Relaxed structures from a DFT study of the aqueous cleavage of the Ga-O bond of Ga(OH)2(H2O)-OGa(OH)2(H2O) (a cluster model of Ga2O3) by H2SO4; 3 further explicit waters, its parts already together

They can include metastable forms and fragments. Learned potentials proposed many of the starting structures.

The reactants' complex (2 Ga, 16 H, 14 O and 1 S atoms, singlet), relaxed in B3LYP-D4 in a continuum of water:
33
pbc="F F F"
O 2.38 1.422 -1.727
Ga 1.203 1.811 -0.075
O 2.495 2.762 0.804
O -0.116 2.351 1.373
O 0.839 -0.046 0.14
Ga 0.32 -1.248 -1.239
O 1.344 -0.753 -2.679
O 0.973 -2.952 -0.594
O -1.486 -1.342 -1.438
O -2.653 -1.466 1.076
S -2.097 -0.525 2.073
O -2.255 0.884 1.567
O -2.749 -0.672 3.376
O -0.615 -0.774 2.21
O -2.277 1.274 -1.165
O 0.388 -3.236 1.845
O -0.095 2.524 -1.337
H 2.057 0.6 -2.227
H 3.346 2.759 0.343
H -0.943 1.781 1.49
H 0.288 2.446 2.25
H 0.842 -0.693 -3.506
H 1.928 -3.096 -0.717
H -1.925 -1.502 -0.569
H -0.046 -2.364 2.054
H 0.751 -3.127 0.412
H 3.317 1.273 -1.522
H -2.044 0.35 -1.44
H -2.388 1.182 -0.188
H -0.292 -3.912 1.989
H 0.331 -0.261 0.98
H 0.202 2.516 -2.262
H -1.022 2.031 -1.3

The products' complex (2 Ga, 16 H, 14 O and 1 S atoms, singlet), relaxed in B3LYP-D4 in a continuum of water:
33
pbc="F F F"
O -1.597 -0.096 -1.808
Ga -0.063 -1.401 -1.48
O -0.338 -2.506 -2.904
O 1.589 -2.432 -0.806
O -0.89 -1.826 0.193
Ga 1.553 0.175 1.894
O 2.626 -0.361 0.462
O 0.52 -1.323 2.244
O 2.377 0.824 3.394
O -1.505 2.002 -0.164
S -0.903 2.06 1.196
O -0.821 3.434 1.675
O 0.529 1.531 1.034
O -1.627 1.176 2.123
O -3.145 -0.785 1
O 0.293 2.412 -2.22
O 1.224 0.032 -1.712
H -1.611 0.659 -1.15
H -1.162 -2.293 -3.368
H 1.379 -3.223 -0.282
H 2.132 -1.83 -0.217
H 3.571 -0.171 0.562
H -0.319 -1.664 1.039
H 2.724 1.718 3.255
H 0.936 3.12 -2.058
H -0.064 -1.206 3.009
H -1.58 0.315 -2.689
H -3.713 -0.408 0.31
H -2.704 -0.01 1.425
H -0.364 2.48 -1.49
H -1.803 -1.445 0.394
H 1.875 0.078 -0.948
H 0.881 0.965 -1.91

An intermediate (2 Ga, 16 H, 14 O and 1 S atoms, singlet), relaxed in B3LYP-D4 in a continuum of water:
33
pbc="F F F"
O 2.434 -0.421 2.779
Ga 1.271 0.447 1.658
O -0.411 -0.421 2.568
O 0.439 2.109 1.775
O 0.702 -0.385 0.022
Ga -0.544 0.154 -1.322
O 0.066 1.27 -2.654
O -1.164 1.736 -0.214
O -0.109 -1.577 -2.36
O -2.166 -1.681 0.962
S -3.074 -0.863 0.113
O -2.305 -0.583 -1.2
O -4.281 -1.584 -0.25
O -3.336 0.437 0.752
O 2.901 1.303 0.702
O 2.261 2.449 -1.577
O -0.639 -3.431 -0.576
H 1.953 -1.004 3.383
H -1.06 -0.869 1.958
H 1.064 2.837 1.639
H -0.548 2 0.552
H 0.341 0.783 -3.444
H -2.023 1.497 0.214
H -0.281 -2.373 -1.764
H 0.812 -1.646 -2.661
H -1.212 -2.905 0.03
H 2.667 1.732 -0.181
H 3.632 0.688 0.531
H -0.926 0.201 3.107
H 2.044 3.383 -1.44
H 1.453 2.05 -2.001
H 1.228 -1.158 -0.232
H -1.188 -4.175 -0.868
